Relaxed structures from a DFT study of these cases:
- bulk wurtzite Al0.75Sc0.25N; ordered alloy with zigzag chains of the rarer cation, stress-free
- bulk AlB2-type TiB2; stress-free
- a shorted capacitor of wurtzite Al0.75Sc0.25N (0001) between B-ended TiB2(0001) electrodes; 8 cation planes thick, ordered alloy with zigzag chains of the rarer cation, AlB2-type TiB2 strained to fit the film, abrupt single-domain model

They can include metastable forms, forms that only their symmetry keeps from distorting, and reference structures, such as a clean host or a free molecule. Many lattices were held, and may come from another functional. Learned potentials proposed many of the starting structures, and made any amorphous part.

A periodic stack of film and electrode (24 Al, 32 B, 32 N, 8 Sc and 12 Ti atoms), relaxed in r2SCAN+rVV10 with its third lattice vector free:
108
Lattice="6.4267 0 0 -3.2458 5.5843 0 -0.0304 -0.0068 31.5034" pbc="T T T"
N 1.581 2.906 1.823
N 0.061 5.519 1.824
N -1.617 2.796 1.859
N 3.097 5.535 1.86
Sc 1.617 0.94 2.437
Al 4.811 0.923 2.422
Al -0.008 3.73 2.444
Al 3.184 3.723 2.422
N 4.707 0.989 4.303
N 3.191 3.598 4.304
N -0.027 3.718 4.346
N 1.668 0.967 4.53
Al 4.787 2.78 4.924
Al 1.593 2.815 4.96
Sc 3.117 5.545 4.974
Al -0.01 5.571 4.96
N -1.611 2.796 6.843
N 1.601 2.935 6.83
N 0.099 5.518 6.83
N 3.111 5.541 7.059
Sc 1.67 0.968 7.449
Al 0.001 3.732 7.448
Al 4.8 0.948 7.486
Al 3.203 3.697 7.486
N 4.697 1.003 9.352
N 3.199 3.581 9.352
N -0.025 3.718 9.359
N 1.685 0.976 9.547
Al 1.592 2.816 9.992
Al 4.796 2.785 9.975
Al -0.008 5.569 9.992
Sc 3.13 5.552 9.961
N -1.607 2.8 11.881
N 1.593 2.937 11.859
N 0.095 5.512 11.859
N 3.11 5.542 12.066
Al 4.797 0.948 12.505
Sc 1.67 0.969 12.468
Al -0.001 3.734 12.494
Al 3.199 3.698 12.505
N 4.686 1.006 14.37
N 3.194 3.573 14.369
N -0.028 3.719 14.406
N 1.69 0.982 14.564
Sc 3.129 5.553 14.933
Al 1.595 2.814 15.028
Al 4.784 2.78 15.007
Al -0.011 5.577 15.028
N -1.621 2.791 16.924
N 1.592 2.921 16.901
N 0.079 5.521 16.901
N 3.094 5.531 16.993
Sc 1.624 0.944 17.51
Al 4.817 0.922 17.541
Al -0.008 3.729 17.509
Al 3.19 3.724 17.54
B 4.792 0.923 19.808
B -0.033 1.859 19.82
B 3.169 1.86 19.817
B -0.037 3.722 19.797
B 3.166 3.719 19.81
B -1.662 4.661 19.82
B 1.55 4.654 19.826
B 1.581 0.926 19.905
Ti 4.78 2.792 21.34
Ti 3.192 -0.003 21.361
Ti 6.399 -0.004 21.359
Ti 1.567 2.793 21.361
B 1.579 0.927 22.922
B 4.793 0.928 22.916
B -0.038 1.863 22.903
B 3.176 1.863 22.903
B -0.045 3.718 22.916
B 3.171 3.718 22.917
B -1.66 4.653 22.903
B 1.553 4.654 22.904
Ti -0.025 -0.002 24.492
Ti 3.189 0 24.49
Ti -1.649 2.791 24.486
Ti 1.566 2.79 24.492
B 1.574 0.927 26.048
B 4.793 0.927 26.046
B -0.039 1.862 26.023
B 3.173 1.864 26.037
B -0.045 3.722 26.05
B 3.167 3.724 26.046
B -1.663 4.657 26.022
B 1.553 4.657 26.022
Ti -0.027 0.004 27.69
Ti -1.636 2.804 27.651
Ti 1.551 2.804 27.656
Ti -0.06 5.573 27.652
B -0.037 1.868 28.85
B 3.174 1.864 28.804
B 1.549 4.656 28.847
B -1.66 4.658 28.851
B 1.614 0.95 29.32
B 4.758 0.956 29.296
B -0.047 3.724 29.312
B 3.177 3.684 29.295
N 1.722 1.012 30.906
N 4.641 1.023 30.856
N 3.176 3.542 30.854
N -0.05 3.717 30.903
Sc 3.138 5.57 31.149
Al 1.566 2.807 31.469
Al 4.771 2.785 31.486
Al -0.041 5.574 31.469
